Relaxed structures: BeHf on amorphous ZrO2

The learned potential PET-MAD made the oxide and the electrode by melting and quenching. DFT then relaxed the atoms toward forces of 0.1 eV/Å.

A periodic stack of oxide and electrode (Be40Hf39O84Zr42), relaxed in r2SCAN:
205
Lattice="10.5 0 0 0 10.5 0 0 0 25.633" pbc="T T T"
Zr 2.154 2.594 0.094
Zr 2.148 8.256 0.231
Zr 9.796 0.488 0.334
O 0.665 9.515 0.326
Zr 7.456 2.893 0.609
O 3.481 4.113 0.646
Zr 9.869 5.579 0.655
O 3.753 6.626 0.939
O 3.271 1.162 1.031
O 1.068 6.648 1.01
O 5.805 9.517 1
O 0.879 4.057 1.138
O 6.433 6.959 1.312
O 5.956 1.662 1.502
O 8.45 9.29 1.499
O 0.75 1.536 1.593
O 6.04 4.319 1.662
O 3.136 9.111 1.741
O 8.605 1.447 1.844
O 8.753 4.171 1.887
Zr 2.417 5.323 2.039
O 9.105 6.672 2.158
Zr 4.756 7.915 2.275
Zr 7.012 10.492 2.469
Zr 2.185 0.283 2.676
Zr 7.317 5.774 2.836
Zr 10.227 2.771 2.941
Zr 5.393 3.02 3.143
Zr 9.436 8.404 3.265
O 0.702 9.423 3.262
O 2.926 6.891 3.448
O 3.721 4.378 3.485
O 5.625 9.297 3.605
O 3.767 1.785 3.678
O 5.529 6.616 3.696
O 0.968 4.324 3.762
O 6.303 1.35 4.027
O 1.211 1.642 4.12
O 8.225 9.886 4.067
O 6.729 4.2 4.188
O 7.929 7.196 4.264
O 3.036 9.872 4.28
O 9.245 2.163 4.64
O 0.147 7.24 4.563
Zr 2.594 3.101 4.869
Zr 1.903 8.254 5.025
Zr 4.537 0.325 5.148
Zr 4.084 5.905 5.082
Zr 6.399 8.07 5.275
Zr 7.746 0.99 5.576
Zr 0.152 5.44 5.626
O 4.148 7.974 5.564
O 4.258 3.992 5.938
O 2.183 6.115 5.967
O 6.278 10.02 6.043
Zr 0.27 1.247 6.092
O 0.982 3.35 6.229
O 1.213 9.881 6.206
O 3.169 1.563 6.277
O 5.947 6.249 6.264
O 6.303 2.31 6.435
O 8.78 5.164 6.36
Zr 6.825 4.388 6.452
O 9.218 10.365 6.54
Be 4.04 8.268 7.066
Be 5.983 7.066 7.749
Hf 10.353 8.937 7.692
Hf 4.478 2.76 7.809
Hf 2.706 0.079 7.869
Be 7.01 1.968 7.887
Be 8.645 0.445 8.03
Hf 1.776 6.431 8.089
Hf 5.9 9.839 8.126
Hf 1.067 3.54 8.276
Hf 9.081 5.875 8.339
Be 7.857 8.202 8.733
Be 0.363 0.852 8.867
Be 6.66 3.797 9.034
Be 5.141 5.368 9.03
Hf 9.129 2.693 9.636
Hf 3.927 7.855 9.559
Be 3.123 4.516 9.659
Be 2.826 2.308 9.794
Be 1.337 9.375 9.751
Be 6.569 6.954 9.88
Be 0.176 7.46 10.111
Be 4.863 3.561 10.309
Hf 6.275 1.493 10.4
Hf 8.993 9.89 10.504
Be 10.22 5.204 10.562
Be 6.425 9.129 10.582
Be 8.646 7.044 10.719
Be 1.273 3.671 10.828
Hf 3.599 0.099 10.873
Hf 7.722 4.603 11.297
Hf 0.865 1.16 11.445
Hf 2.151 6.126 11.511
Hf 5.062 5.67 11.718
Be 8.43 1.672 11.85
Hf 1.069 8.898 12.237
Be 5.645 3.223 12.292
Hf 3.161 2.92 12.401
Hf 4.699 8.502 12.439
Be 6.99 10.472 12.431
Hf 10.105 3.382 12.82
Be 5.099 0.988 12.964
Hf 7.629 8.037 12.966
Hf 10.067 6.396 13.157
Be 3.746 5.772 13.805
Hf 9.258 10.486 13.79
Be 2.411 7.368 13.906
Hf 7.128 2.351 14.03
Be 4.766 4.02 14.046
Hf 6.952 5.357 14.097
Hf 3.103 10.065 14.173
Hf 1.747 4.498 14.732
Hf 0.952 1.494 14.926
Hf 6.505 10.049 15.039
Be 9.492 4.545 15.1
Hf 5.014 7.478 15.18
Hf 4.207 2.005 15.476
Hf 0.693 8.594 15.472
Be 9.058 2.221 15.73
Be 4.149 4.955 15.923
Hf 8.342 7.239 15.925
Be 5.878 3.773 15.952
Be 2.559 6.585 15.982
Be 0.284 6.003 16.303
Be 7.818 4.245 16.429
Be 4.44 10.095 16.5
Be 2.327 0.155 16.703
Be 6.166 5.769 16.719
Be 3.08 8.556 16.705
Be 2.204 2.382 17.032
Hf 9.882 0.336 17.282
Hf 6.823 1.675 17.311
Hf 10.203 3.456 17.571
Be 4.194 6.536 17.59
Be 0.041 7.644 17.846
Hf 5.911 8.505 17.849
Hf 2.118 4.812 17.881
Be 4.2 1.035 18.083
Hf 4.778 3.717 18.352
O 4.324 7.526 18.924
O 10.389 1.626 18.963
O 7.354 7.572 19.005
O 7.686 1.052 19.145
Zr 7.342 5.455 19.086
O 10.436 7.409 19.345
O 9.031 4.128 19.375
Zr 2.007 1.858 19.527
O 3.904 0.871 19.647
O 1.94 5.696 19.686
O 5.743 9.542 19.791
O 5.592 4.998 19.878
O 1.647 10.095 19.918
Zr 3.59 9.275 19.98
O 3.418 3.442 20.136
Zr 10.499 5.444 20.099
Zr 8.831 2.244 20.265
Zr 3.818 6.046 20.32
Zr 5.891 1.121 20.448
Zr 0.612 8.635 20.828
Zr 7.14 8.32 20.922
O 9.125 9.142 20.896
O 8.148 6.265 21.038
O 2.544 7.792 20.997
O 7.121 2.774 21.122
O 5.264 7.536 21.584
O 0.375 4.263 21.737
O 7.126 10.443 21.735
O 1.97 1.795 21.794
O 3.696 9.895 22.041
O 9.481 1.602 22.143
O 5.038 2.121 22.088
O 3.171 5.264 22.116
O 0.109 6.853 22.13
Zr 3.391 3.208 22.337
O 0.512 9.689 22.683
Zr 8.873 10.147 22.672
O 8.432 4.148 22.9
Zr 8.799 6.205 23.029
O 7.868 8.112 23.001
Zr 6.545 3.222 23.145
Zr 1.555 5.769 23.129
Zr 2.172 0.294 23.161
Zr 4.414 8.287 23.278
Zr 10.257 3.099 23.399
O 4.864 4.23 23.697
O 1.834 3.767 23.875
O 2.623 7.218 24.053
O 5.742 9.579 24.124
O 3.453 1.737 24.168
O 10.342 5.224 24.252
O 0.774 1.399 24.485
O 5.612 7.034 24.481
O 6.4 1.832 24.625
O 3.234 9.642 24.632
O 8.508 10.071 24.674
O 7.019 4.437 24.984
O 9.113 2.478 25.091
O 8.606 6.834 25.089
Zr 4.873 0.565 25.339
Zr 7.188 8.357 25.26
Zr 5.187 5.288 25.501

A periodic stack of oxide and electrode (Be40Hf39O84Zr42), relaxed in r2SCAN:
205
Lattice="10.5 0 0 0 10.5 0 0 0 25.841" pbc="T T T"
O 0.155 8.079 0.013
Zr 8.21 1.524 0.147
Zr 6.762 8.258 0.233
Zr 3.961 3.138 0.645
O 7.707 3.553 0.75
Zr 4.218 10.23 0.654
O 7.559 10.138 0.794
O 10.376 4.699 0.883
O 10.036 2.065 0.975
O 5.976 6.496 1.131
Zr 9.845 6.605 1.224
O 2.089 2.656 1.268
O 2.77 7.633 1.577
O 2.362 10.413 1.613
O 5.291 8.848 1.694
O 4.71 1.377 1.941
O 10.49 10.002 1.878
O 4.328 4.595 2.027
O 8.336 7.981 2.187
Zr 9.02 3.454 2.422
O 8.017 1.559 2.453
Zr 4.427 7.069 2.461
Zr 8.583 9.989 2.604
O 8.77 5.527 2.764
Zr 1.671 1.655 2.931
Zr 1.722 8.793 2.903
O 0.31 7.326 2.954
O 0.211 2.874 3.585
Zr 5.68 1.126 3.712
O 3.604 8.525 3.818
O 6.833 9.985 3.802
O 5.971 3.083 3.961
Zr 4.179 4.298 4.033
O 2.731 5.71 4.022
O 2.981 2.607 4.08
Zr 9.072 7.013 4.115
O 1.483 0.031 4.192
O 5.325 6.082 4.273
O 8.508 3.582 4.507
O 9.339 9.285 4.467
O 4.313 0.637 5.12
O 10.271 5.736 5.265
O 7.567 7.448 5.392
O 1.424 8.328 5.475
Zr 10.292 3.574 5.557
Zr 1.749 6.274 5.644
Zr 3.489 9.331 5.73
Zr 7.452 9.545 5.75
O 6.937 1.212 5.819
Zr 6.974 3.293 5.806
Zr 0.339 10.11 5.982
O 4.701 3.648 6.102
O 1.841 4.025 6.184
Zr 5.734 6.739 6.168
O 0.049 1.663 6.35
O 3.64 7.118 6.261
O 5.547 8.867 6.331
Zr 3.112 2.159 6.389
O 2.223 0.187 6.777
O 6.748 5.08 6.869
O 9.125 9.592 6.917
O 8.936 3.595 7.093
Be 6.67 1.169 7.389
Be 2.068 4.348 7.759
Hf 5.041 4.073 8.175
Hf 3.216 7.364 8.295
Hf 9.874 2.116 8.471
Hf 8.146 4.936 8.53
Be 1.02 6.069 8.521
Hf 5.528 9.374 8.451
Be 4.606 1.52 8.648
Hf 8.408 9.966 8.764
Hf 2.659 10.365 8.826
Be 2.772 2.685 9.013
Be 9.627 7.207 9.193
Be 5.466 6.558 9.469
Be 7.433 7.648 9.547
Be 1.006 3.714 9.692
Hf 6.858 1.986 9.784
Be 0.146 10.256 9.95
Be 10.486 5.455 10.102
Be 6.365 4.587 10.333
Hf 3.072 5.341 10.291
Be 4.765 0.364 10.476
Hf 1.182 7.882 10.682
Be 9.228 8.686 10.755
Hf 4.047 8.341 10.935
Be 9.005 0.824 11.017
Hf 8.936 3.479 11.095
Hf 4.326 2.844 11.208
Hf 1.454 1.533 11.306
Hf 8.74 6.323 11.529
Hf 6.854 9.313 11.544
Be 6.578 3.659 12.244
Hf 0.986 4.682 12.313
Hf 5.811 6.214 12.387
Be 2.632 6.679 12.599
Be 9.874 1.966 12.916
Hf 9.858 9.843 12.941
Be 3.589 4.802 13.001
Hf 4.095 0.373 13.076
Be 0.418 7.314 13.172
Hf 7.199 1.357 13.256
Be 1.89 8.887 13.303
Be 2.735 2.749 13.416
Be 3.824 8.073 13.46
Hf 8.353 7.517 14.014
Hf 8.379 4.25 14.065
Be 0.393 3.241 14.221
Hf 5.901 8.86 14.46
Hf 5.335 3.481 14.606
Be 0.083 5.685 14.561
Be 4.156 6.322 14.69
Be 1.991 6.863 14.689
Hf 1.265 0.922 14.782
Be 9.355 1.808 14.953
Be 6.368 6.007 14.972
Be 5.666 0.764 15.406
Hf 2.515 4.285 15.424
Be 3.689 1.619 15.459
Hf 3.191 9.433 15.601
Hf 0.214 8.582 15.691
Be 7.494 2.395 15.917
Be 9.11 6.003 15.94
Hf 8.116 10.149 16.01
Be 7.428 7.465 16.341
Be 4.774 5.177 16.45
Be 5.288 7.223 16.413
Be 0.672 6.129 16.552
Hf 10.153 3.683 16.786
Be 10.259 1.026 16.904
Hf 7.272 4.848 17.18
Hf 2.908 6.843 17.378
Hf 5.414 2.268 17.568
Hf 2.333 2.104 17.661
Hf 4.922 9.527 17.799
Be 8.372 1.723 17.868
Hf 9.366 7.224 18.102
Hf 1.558 9.823 18.14
Be 9.55 9.983 18.098
O 0.874 3.249 18.621
O 6.1 3.837 18.789
Hf 6.298 7.276 18.765
O 5.543 0.749 19.079
O 3.73 2.547 19.266
O 2.706 6.11 19.359
O 8.159 1.673 19.545
O 10.254 9.979 19.532
Zr 10.342 1.758 19.646
O 7.981 8.202 19.564
Zr 7.288 10.214 19.578
Zr 0.835 5.008 19.67
O 10.249 6.707 19.939
O 2.369 9.25 19.957
Zr 3.644 0.59 20.179
Zr 7.608 3.639 20.156
Zr 4.119 4.454 20.159
O 5.266 6.284 20.157
Zr 3.586 7.637 20.599
O 9.833 3.76 20.757
O 2.203 4.229 21.028
Zr 8.715 7.167 21.216
O 5.721 3.796 21.406
O 7.84 5.304 21.389
Zr 0.832 9.635 21.4
O 10.313 1.023 21.709
O 7.405 10.386 21.719
O 1.857 7.745 21.838
O 2.482 0.247 21.989
O 6.839 7.679 21.964
O 7.878 2.574 22.109
O 3.99 5.729 22.073
O 9.488 8.831 22.103
O 4.319 8.433 22.444
Zr 6.029 5.919 22.484
O 5.019 0.769 22.613
Zr 9.18 4.18 22.829
Zr 8.764 0.841 22.947
O 3.752 2.964 22.936
O 9.471 6.338 23.048
Zr 6.04 9.425 22.997
Zr 5.888 2.649 23.246
Zr 2.552 4.696 23.189
O 0.613 4.239 23.521
Zr 3.071 1.206 23.656
O 7.243 4.505 23.681
Zr 2.673 8.131 23.675
O 0.829 9.165 23.691
Zr 9.521 8.063 24.098
O 7.687 8.852 24.198
O 7.06 1.294 24.271
O 9.323 2.695 24.332
O 2.474 6.368 24.322
O 5.907 6.622 24.349
O 1.347 1.408 24.699
O 9.489 0.118 24.829
O 5.329 9.298 24.974
O 2.804 9.775 24.994
O 2.635 3.835 25.075
O 5.326 3.783 25.053
O 4.317 1.415 25.271
Zr 0.657 3.246 25.471
Zr 6.726 5.144 25.63
O 8.356 6.693 25.625
Zr 0.793 10.174 25.731

A periodic stack of oxide and electrode (Be40Hf39O84Zr42), relaxed in r2SCAN:
205
Lattice="10.5 0 0 0 10.5 0 0 0 25.704" pbc="T T T"
Zr 6.803 5.796 0.077
O 0.169 0.608 0.235
Zr 8.307 9.017 0.192
Zr 1.617 1.998 0.35
O 3.498 3.103 0.31
Zr 2.003 5.395 0.368
Zr 3.455 8.967 0.412
Zr 7.617 2.279 0.498
O 3.14 0.532 1.083
O 0.914 3.805 1.129
O 5.031 5.802 1.093
O 5.64 1.677 1.248
O 6.677 3.977 1.212
O 2.695 7.164 1.26
O 8.062 0.386 1.401
O 0.367 6.177 1.486
O 8.158 6.455 1.482
O 6.81 8.671 1.667
Zr 4.804 3.657 1.87
Zr 9.402 4.785 1.924
O 9.53 8.83 1.919
O 8.978 2.685 2.045
Zr 10.059 0.371 2.232
O 3.04 4.866 2.333
O 4.15 8.942 2.435
O 1.305 1.694 2.519
Zr 6.264 10.401 2.64
Zr 0.881 7.678 2.702
O 1.262 9.646 2.726
Zr 4.133 6.823 2.764
Zr 2.921 0.325 3.127
Zr 7.872 7.677 3.183
O 3.656 2.366 3.282
Zr 1.821 3.577 3.344
O 5.979 6.754 3.53
O 6.896 1.71 3.67
O 10.432 4.031 3.66
O 8.082 4.831 3.716
O 5.264 4.187 3.925
O 9.871 7.148 3.89
O 2.435 6.961 3.992
O 4.757 0.296 4.106
O 9.672 0.983 4.13
O 7.412 9.502 4.065
Zr 8.615 2.827 4.234
Zr 5.272 2.26 4.792
O 1.952 0.153 5.096
Zr 6.57 5.367 5.106
O 2.364 3.978 5.263
O 7.649 7.205 5.254
O 6.981 3.296 5.705
Zr 10.494 0.389 5.962
O 9.748 2.89 6.05
Zr 2.883 6.041 6.029
Zr 9.558 6.719 5.968
O 9.913 8.876 6.125
O 0.742 5.624 6.247
O 4.945 6.214 6.158
Zr 7.629 9.11 6.318
O 4.285 1.633 6.454
O 5.475 9.543 6.523
Zr 3.374 10.189 6.483
O 3.078 8.098 6.647
O 8.176 5.276 6.841
Hf 1.066 3.544 6.878
Hf 8.233 3.15 7.54
Be 5.963 0.017 7.667
Hf 5.039 7.699 7.714
Be 0.862 5.998 7.815
Be 8.532 0.461 8.168
Be 2.427 7.782 8.182
Hf 3.842 2.111 8.421
Hf 9.939 8.604 8.366
Hf 7.828 6.339 8.606
Hf 0.871 1.123 8.837
Be 5.809 3.991 8.925
Be 7.237 9.157 9.04
Be 2.966 9.921 9.117
Hf 3.083 5.245 9.187
Be 5.068 9.889 9.455
Hf 6.539 1.46 9.714
Be 0.98 6.932 9.673
Hf 0.001 4.376 9.846
Be 9.064 2.07 9.892
Be 5.573 5.84 9.929
Be 8.744 10.111 10.273
Be 2.422 3.197 10.482
Be 4.719 3.359 10.703
Hf 3.94 7.763 10.73
Hf 7.538 4.294 11.024
Hf 1.215 9.183 11.023
Be 10.239 0.695 11.117
Be 1.589 1.507 11.219
Hf 9.075 7.184 11.174
Hf 3.944 0.748 11.338
Be 8.236 1.15 11.681
Be 6.363 6.801 11.699
Hf 6.43 9.545 11.733
Hf 1.661 5.798 11.83
Be 4.662 5.296 11.918
Hf 10.096 2.72 12.517
Be 9.569 5.125 12.66
Hf 6.201 2.199 12.774
Be 3.293 9.149 12.75
Hf 9.417 9.608 12.897
Hf 3.2 3.097 13.069
Be 7.489 5.911 13.29
Hf 1.485 0.478 13.556
Be 7.57 7.985 13.568
Be 3.285 5.686 13.676
Be 8.328 1.168 13.87
Be 5.671 4.761 14.022
Be 9.429 6.828 13.983
Hf 5.046 7.575 13.979
Hf 1.377 7.946 14.002
Be 6.966 9.98 14.278
Hf 4.416 0.301 14.455
Hf 8.28 3.848 14.743
Hf 0.942 4.593 14.668
Be 5.026 2.815 15.012
Be 3.982 4.736 15.434
Be 6.831 1.392 15.542
Hf 10.103 1.708 15.615
Be 2.801 6.561 15.557
Be 3.307 8.715 15.732
Hf 9.335 9.122 15.853
Hf 2.58 2.224 16.032
Be 10.318 6.535 15.963
Hf 7.495 6.583 15.969
Be 1.467 10.063 16.037
Hf 6.078 9.316 16.723
Be 5.033 1.4 16.804
Hf 6.142 3.86 16.99
Be 8.21 1.989 17.387
Hf 9.862 4.279 17.372
Hf 4.646 6.814 17.398
Hf 2.372 4.863 17.523
Hf 1.382 7.878 17.545
Be 8.222 9.859 18.028
Hf 3.435 10.202 17.964
Hf 0.216 0.286 18.244
Be 1.4 2.593 18.233
Be 3.869 2.54 18.283
O 7.547 2.676 18.69
O 7.009 9.878 19.04
Zr 5.953 1.293 19.131
O 0.592 2.026 19.374
O 9.341 4.699 19.38
O 5.01 6.65 19.406
O 0.934 7.298 19.499
O 2.602 4.919 19.603
O 4.331 2.529 19.844
Zr 4.603 4.676 19.803
O 4.442 10.412 19.99
Zr 0.678 5.37 20.075
Zr 5.41 8.504 20.071
O 0.055 10.156 20.204
Zr 8.348 3.344 20.548
O 7.455 7.663 20.489
Zr 8.636 9.395 20.639
Zr 1.499 8.75 20.846
O 8.731 1.354 20.917
O 6.654 4.699 20.951
O 3.446 8.095 21.053
Zr 0.483 1.514 21.331
O 6.11 1.949 21.519
O 2.261 2.598 21.477
Zr 3.847 1.243 21.594
O 9.987 8.109 21.573
O 10.316 3.569 21.657
O 2.013 0.112 21.849
O 4.206 4.997 21.99
O 1.587 5.835 22.029
Zr 7.203 6.352 21.995
O 7.243 9.822 22.09
O 5.581 7.578 22.295
O 7.979 3.287 22.633
Zr 5.801 3.602 22.794
O 8.982 5.811 22.77
Zr 3.547 6.943 22.771
O 9.988 0.515 22.921
Zr 2.334 4.051 22.893
Zr 7.934 1.155 22.994
O 1.702 8.259 23.015
O 4.754 0.208 23.123
O 4.006 2.728 23.276
Zr 0.007 7.09 23.339
O 6.413 5.29 23.79
Zr 5.902 9.144 23.759
Zr 9.614 3.944 23.889
Zr 0.985 10.052 24.072
O 1.044 3.089 24.177
O 3.029 5.475 24.313
O 6.291 2.306 24.413
O 4.156 8.023 24.373
O 2.47 0.87 24.458
O 9.799 8.56 24.489
O 8.916 2.15 24.635
O 0.423 5.562 24.583
O 7.517 10.332 24.555
O 7.098 7.692 24.828
Zr 4.493 1.371 25.043
O 5.166 10.004 25.542
O 8.616 4.497 25.597
O 1.618 8.943 25.567

A periodic stack of oxide and electrode (Be40Hf39O84Zr42), relaxed in r2SCAN:
205
Lattice="10.5 0 0 0 10.5 0 0 0 25.664" pbc="T T T"
O 4.539 2.508 0.151
Zr 10.003 4.101 0.374
Zr 6.99 5.692 0.434
Zr 3.679 7.412 0.433
Zr 8.787 9.078 0.422
O 2.603 0.356 0.463
O 4.902 9.116 0.624
O 8.621 2.368 0.666
O 1.164 2.71 0.795
O 1.896 8.236 0.983
Zr 6.525 2.37 1.121
O 0.824 5.328 1.073
O 0.018 10.475 1.179
O 5.232 6.248 1.264
O 7.27 7.881 1.331
O 8.615 5.351 1.727
O 9.812 7.875 1.653
O 5.364 0.91 1.835
O 7.921 10.293 1.837
O 3.197 3.923 1.991
O 6.334 4.215 2.139
Zr 1.872 9.923 2.185
Zr 0.996 6.779 2.427
Zr 5.967 9.574 2.382
Zr 9.419 1.237 2.504
O 3.209 6.731 2.454
O 9.991 3.273 2.724
Zr 4.55 5.098 2.861
O 7.539 2.175 3.07
Zr 8.281 7.347 3.098
Zr 1.641 3.176 3.196
O 3.792 9.795 3.191
O 1.025 1.07 3.339
Zr 8.152 4.096 3.365
O 1.639 8.485 3.574
O 1.542 5.114 3.797
O 5.835 8.067 3.805
O 10.064 6.81 3.985
O 3.399 2.49 4.175
O 7.534 5.834 4.236
Zr 3.575 7.761 4.278
O 6.138 0.108 4.398
O 9.171 0.837 4.47
O 4.263 5.885 4.625
O 8.35 8.706 4.56
Zr 4.085 0.749 4.76
O 6.194 3.613 5.104
O 8.69 3.548 5.289
Zr 7.405 1.733 5.372
O 0.872 3.07 5.424
Zr 0.424 0.959 5.572
Zr 6.476 8.93 5.723
O 2.163 7.283 5.803
Zr 9.803 7.769 5.825
O 4.292 9.001 5.848
O 2.436 0.349 5.853
Zr 1.515 5.192 5.892
O 0.373 9.428 6.126
Zr 7.558 5.153 6.29
O 9.944 5.658 6.382
O 5.062 1.445 6.46
O 7.792 7.411 6.543
O 7.32 0.049 6.741
Zr 4.91 3.555 6.707
O 3.078 4.47 6.927
Hf 2.317 9.059 6.861
Hf 9.81 3.181 7.083
O 5.721 5.517 7.066
Be 8.406 0.855 7.652
Be 7.335 2.789 7.949
Be 8.032 7.593 8.073
Hf 5.779 0.667 8.356
Hf 10.161 5.775 8.494
Be 1.224 2.059 8.825
Be 1.685 7.271 8.82
Be 10.269 0.415 8.894
Hf 2.42 4.612 8.855
Hf 5.654 6.216 8.971
Be 10.256 8.367 8.998
Be 8.141 4.343 9.064
Be 4.412 8.856 9.191
Be 6.509 8.671 9.26
Be 8.519 9.719 9.304
Be 5.838 3.309 9.381
Be 10.281 3.426 9.695
Hf 2.11 9.727 9.957
Hf 8.181 1.855 10.157
Hf 3.51 2.178 10.217
Be 3.307 7.064 10.154
Hf 8.192 7.161 10.562
Be 0.513 1.393 10.703
Be 6.933 4.556 10.764
Be 7.303 9.834 10.979
Be 9.15 4.636 11.114
Hf 0.65 6.622 11.157
Be 5.982 2.718 11.482
Hf 4.27 4.899 11.541
Hf 1.478 3.664 11.583
Hf 5.337 7.846 11.555
Hf 10.028 9.7 11.706
Hf 4.928 0.32 11.825
Be 9.748 2.586 12.041
Be 2.159 0.855 12.094
Be 7.854 3.426 12.383
Hf 2.323 8.524 12.593
Be 2.147 5.732 12.969
Be 9.43 7.336 12.991
Hf 7.986 1.05 13.069
Hf 7.048 5.725 13.14
Be 6.038 3.014 13.532
Be 4.111 6.633 13.524
Hf 7.272 8.828 13.523
Hf 3.405 2.782 13.681
Hf 10.228 4.582 13.738
Be 4.532 9.003 13.742
Be 3.091 0.248 14.074
Hf 0.572 1.425 14.145
Be 0.742 6.98 14.147
Be 5.086 4.812 14.6
Hf 5.594 0.584 14.884
Hf 10.061 9.281 14.855
Hf 8.519 6.784 15.348
Hf 7.945 3.215 15.351
Hf 2.568 5.313 15.401
Hf 2.584 8.52 15.386
Hf 5.396 7.258 15.541
Be 5.323 2.996 15.596
Be 8.229 0.545 15.805
Be 1.363 3.105 15.857
Be 6.695 5.195 16.126
Be 7.231 9.136 16.18
Be 10.46 4.471 16.425
Hf 3.338 1.72 16.679
Hf 0.38 7.057 16.956
Hf 4.733 9.423 17.237
Hf 9.934 1.938 17.336
Be 8.784 5.154 17.287
Hf 1.287 10.098 17.407
Hf 4.666 4.568 17.519
Be 2.975 7.024 17.566
Be 1.71 4.497 17.665
Hf 6.523 1.365 17.761
Be 7.276 3.943 18.024
Hf 7.138 7.029 18.012
Hf 8.9 9.592 18.16
O 3.921 2.611 18.495
O 0.186 8.516 18.456
O 8.199 5.175 18.83
O 2.438 7.25 19.074
O 1.694 4.245 19.196
O 7.9 0.453 19.345
O 4.528 9.152 19.303
O 9.964 2.367 19.415
Zr 10.182 4.435 19.514
O 4.45 5.297 19.495
Zr 3.614 0.561 19.621
O 6.292 7.188 19.9
O 5.609 1.047 19.961
Zr 0.598 0.848 20.238
Zr 4.152 7.283 20.23
Zr 6.49 9.5 20.157
Zr 3.466 3.629 20.276
Zr 6.487 5.031 20.266
Zr 0.877 7.878 20.442
O 10.267 6.26 20.497
O 10.205 9.592 20.814
O 2.35 9.844 20.789
O 2.288 1.991 20.912
Zr 7.237 2.008 20.871
O 5.446 3.457 21.199
O 10.031 4.003 21.672
O 2.451 4.571 21.722
O 2.539 7.381 21.69
O 7.725 8.766 21.672
O 5.028 8.65 21.784
O 4.963 6.04 22.048
O 7.574 5.781 22.129
O 8.529 0.839 22.277
Zr 1.205 3.142 22.542
O 10.4 7.634 22.633
Zr 6.503 7.532 22.747
Zr 2.963 9.349 22.742
O 7.285 2.951 22.779
Zr 9.702 5.73 22.785
Zr 9.35 9.425 22.762
Zr 2.948 5.9 23.25
Zr 5.943 4.43 23.276
O 4.197 0.146 23.511
O 1.216 10.113 23.495
O 1.009 5.023 23.69
O 4.061 4.167 23.751
Zr 8.245 1.787 24.096
O 2.209 2.266 24.099
O 3.413 7.835 24.072
O 10.174 2.603 24.223
O 8.073 8.353 24.205
O 6.112 6.32 24.367
O 9.399 0.029 24.612
O 8.954 5.304 24.695
Zr 0.868 0.944 25.04
O 6.622 1.014 25.092
O 6.685 3.886 25.194
O 3.03 5.665 25.337
Zr 4.555 0.495 25.403
Zr 2.926 3.614 25.581
